Relaxed crystal structures

KBaMnO4 (Pnma), relaxed in r2SCAN+U:
{"group": "Pnma", "cell": {"a": 7.778, "b": 5.802, "c": 10.285}, "sites": [["K", "4c", 0.1583, 0.25, 0.0806], ["Ba", "4c", 0.4907, 0.25, 0.8072], ["Mn", "4c", 0.2326, 0.25, 0.4184], ["O", "4c", 0.0156, 0.25, 0.419], ["O", "4c", 0.3047, 0.25, 0.5742], ["O", "8d", 0.1971, 0.51, 0.8428]]}

LiMnO2 (C2/m), relaxed in r2SCAN+U:
{"group": "C2/m", "cell": {"a": 5.448, "b": 2.812, "c": 5.366, "beta": 116.04}, "sites": [["Mn", "2a", 0, 0, 0], ["Li", "2d", 0, 0.5, 0.5], ["O", "4i", 0.2729, 0, 0.7681]]}

Li2MnTeO6 (P-31c), relaxed in r2SCAN+U:
{"group": "P-31c", "cell": {"a": 5.011, "c": 9.499}, "sites": [["Te", "2a", 0, 0, 0.25], ["Mn", "2c", "1/3", "2/3", 0.25], ["Li", "4f", "1/3", "2/3", 0.5507], ["O", "12i", 0.3024, -0.0372, 0.1379]]}

LiMn3O6 (C2/m), relaxed in r2SCAN+U:
{"group": "C2/m", "cell": {"a": 5.154, "b": 8.513, "c": 5.198, "beta": 109.97}, "sites": [["Mn", "2b", 0, 0.5, 0], ["Mn", "4g", 0, 0.1662, 0], ["Li", "2c", 0, 0, 0.5], ["O", "4i", 0.1961, 0, 0.2171], ["O", "8j", 0.2432, 0.3347, 0.1939]]}

LiMnPd2O6 (C2/m), relaxed in r2SCAN+U:
{"group": "C2/m", "cell": {"a": 5.336, "b": 8.906, "c": 5.178, "beta": 110.05}, "sites": [["Mn", "2b", 0, 0.5, 0], ["Pd", "4g", 0, 0.1675, 0], ["Li", "2c", 0, 0, 0.5], ["O", "4i", 0.2078, 0, 0.2227], ["O", "8j", 0.2375, 0.3417, 0.2014]]}

MnPd2O6 (P-31m), relaxed in r2SCAN+U:
{"group": "P-31m", "cell": {"a": 5.179, "c": 4.521}, "sites": [["Mn", "1a", 0, 0, 0], ["Pd", "2c", "1/3", "2/3", 0], ["O", "6k", 0.3221, 0, 0.2133]]}

Mn3Pd7O20 (P2/m), relaxed in r2SCAN+U:
{"group": "P2/m", "cell": {"a": 25.344, "b": 2.995, "c": 4.405, "beta": 88.91}, "sites": [["Mn", "1c", 0, 0, 0.5], ["Pd", "2n", 0.0889, 0.5, 0.9914], ["Pd", "2m", 0.1929, 0, 0.0097], ["Mn", "2n", 0.294, 0.5, 0.0148], ["Pd", "2m", 0.3951, 0, 0.0092], ["Pd", "1e", 0.5, 0.5, 0], ["O", "2m", 0.0604, 0, 0.2378], ["O", "2n", 0.0274, 0.5, 0.7152], ["O", "2n", 0.1559, 0.5, 0.2289], ["O", "2m", 0.2619, 0, 0.2289], ["O", "2n", 0.3587, 0.5, 0.2305], ["O", "2m", 0.4645, 0, 0.2264], ["O", "2m", 0.1257, 0, 0.7722], ["O", "2n", 0.23, 0.5, 0.7934], ["O", "2m", 0.3256, 0, 0.7992], ["O", "2n", 0.4308, 0.5, 0.7841]]}

Mn3Pd7O20 (P2/m), relaxed in r2SCAN+U:
{"group": "P2/m", "cell": {"a": 25.248, "b": 2.994, "c": 4.488, "beta": 89.54}, "sites": [["Pd", "1c", 0, 0, 0.5], ["Pd", "2n", 0.0908, 0.5, 0.9958], ["Mn", "2m", 0.1919, 0, 0.0027], ["Pd", "2n", 0.2933, 0.5, 0.003], ["Pd", "2m", 0.3986, 0, 0.0024], ["Mn", "1e", 0.5, 0.5, 0], ["O", "2m", 0.0658, 0, 0.2505], ["O", "2n", 0.0256, 0.5, 0.7488], ["O", "2n", 0.1603, 0.5, 0.2133], ["O", "2m", 0.2568, 0, 0.2184], ["O", "2n", 0.3628, 0.5, 0.2213], ["O", "2m", 0.4686, 0, 0.2116], ["O", "2m", 0.1276, 0, 0.7804], ["O", "2n", 0.2236, 0.5, 0.7922], ["O", "2m", 0.3292, 0, 0.7844], ["O", "2n", 0.4349, 0.5, 0.7863]]}

Mn4Pd9O26 (P2/m), relaxed in r2SCAN+U:
{"group": "P2/m", "cell": {"a": 66.806, "b": 2.989, "c": 4.501, "beta": 89.97}, "sites": [["Pd", "1c", 0, 0, 0.5], ["Pd", "2n", 0.0343, 0.5, 0.9997], ["Mn", "2m", 0.0725, 0, 0.0097], ["Pd", "2n", 0.1108, 0.5, 0.0124], ["Pd", "2m", 0.1506, 0, 0.0135], ["Mn", "2n", 0.189, 0.5, 0.0119], ["Pd", "2m", 0.2273, 0, 0.0093], ["Pd", "2n", 0.2671, 0.5, 0.0075], ["Mn", "2m", 0.3054, 0, 0.0052], ["Pd", "2n", 0.3438, 0.5, 0.0038], ["Pd", "2m", 0.3836, 0, 0.0038], ["Mn", "2n", 0.4219, 0.5, 0.0029], ["Pd", "2m", 0.4602, 0, 0.0018], ["Pd", "1e", 0.5, 0.5, 0], ["O", "2m", 0.0249, 0, 0.2535], ["O", "2n", 0.0097, 0.5, 0.7501], ["O", "2n", 0.0605, 0.5, 0.2189], ["O", "2m", 0.0971, 0, 0.2268], ["O", "2n", 0.1371, 0.5, 0.2315], ["O", "2m", 0.1772, 0, 0.2229], ["O", "2n", 0.2137, 0.5, 0.2252], ["O", "2m", 0.2537, 0, 0.2262], ["O", "2n", 0.2936, 0.5, 0.2162], ["O", "2m", 0.3301, 0, 0.2192], ["O", "2n", 0.3701, 0.5, 0.2219], ["O", "2m", 0.4101, 0, 0.2136], ["O", "2n", 0.4466, 0.5, 0.2172], ["O", "2m", 0.4866, 0, 0.2196], ["O", "2m", 0.0482, 0, 0.7858], ["O", "2n", 0.0844, 0.5, 0.8005], ["O", "2m", 0.1243, 0, 0.7949], ["O", "2n", 0.1643, 0.5, 0.7981], ["O", "2m", 0.2007, 0, 0.8008], ["O", "2n", 0.2407, 0.5, 0.7905], ["O", "2m", 0.2808, 0, 0.7917], ["O", "2n", 0.3172, 0.5, 0.7944], ["O", "2m", 0.3572, 0, 0.7856], ["O", "2n", 0.3973, 0.5, 0.7885], ["O", "2m", 0.4337, 0, 0.7923], ["O", "2n", 0.4737, 0.5, 0.7831]]}

NaMnPd2O6 (C2/m), relaxed in r2SCAN+U:
{"group": "C2/m", "cell": {"a": 5.332, "b": 8.913, "c": 5.901, "beta": 108.04}, "sites": [["Mn", "2b", 0, 0.5, 0], ["Pd", "4g", 0, 0.1669, 0], ["Na", "2c", 0, 0, 0.5], ["O", "4i", 0.2058, 0, 0.1908], ["O", "8j", 0.2292, 0.34, 0.175]]}

Mn4Pd9O26 (Pnnm), relaxed in r2SCAN+U:
{"group": "Pnnm", "cell": {"a": 4.413, "b": 4.526, "c": 39.325}, "sites": [["Pd", "2a", 0, 0, 0], ["Pd", "4e", 0, 0, 0.0788], ["Mn", "4e", 0, 0, 0.1533], ["Pd", "4e", 0, 0, 0.2301], ["Pd", "4e", 0, 0, 0.309], ["Mn", "4e", 0, 0, 0.3835], ["Pd", "4e", 0, 0, 0.4604], ["O", "4g", 0.2582, 0.3584, 0], ["O", "8h", 0.2725, 0.3478, 0.0796], ["O", "8h", 0.2724, 0.3299, 0.1519], ["O", "8h", 0.2592, 0.3564, 0.2304], ["O", "8h", 0.2726, 0.3476, 0.3099], ["O", "8h", 0.2723, 0.3298, 0.3822], ["O", "8h", 0.259, 0.3563, 0.4606]]}

Mn4Pd9O26 (C2/m), relaxed in r2SCAN+U:
{"group": "C2/m", "cell": {"a": 62.505, "b": 3.005, "c": 4.352, "beta": 88.2}, "sites": [["Pd", "2a", 0, 0, 0], ["Pd", "4i", 0.5422, 0, 0.0194], ["Mn", "4i", 0.0784, 0, 0.5039], ["Pd", "4i", 0.6147, 0, 0.9891], ["Pd", "4i", 0.1565, 0, 0.016], ["Mn", "4i", 0.6928, 0, 0.5012], ["Pd", "4i", 0.2291, 0, 0.9864], ["O", "4i", 0.1029, 0, 0.2356], ["O", "4i", 0.5898, 0, 0.7139], ["O", "4i", 0.0539, 0, 0.7718], ["O", "4i", 0.5671, 0, 0.2926], ["O", "4i", 0.7173, 0, 0.2327], ["O", "4i", 0.2042, 0, 0.7111], ["O", "4i", 0.6683, 0, 0.7697], ["O", "4i", 0.1814, 0, 0.2913], ["O", "4i", 0.027, 0, 0.2415], ["O", "4i", 0.5152, 0, 0.7796], ["O", "4i", 0.6413, 0, 0.2371], ["O", "4i", 0.1299, 0, 0.7679], ["O", "4i", 0.2557, 0, 0.2346]]}
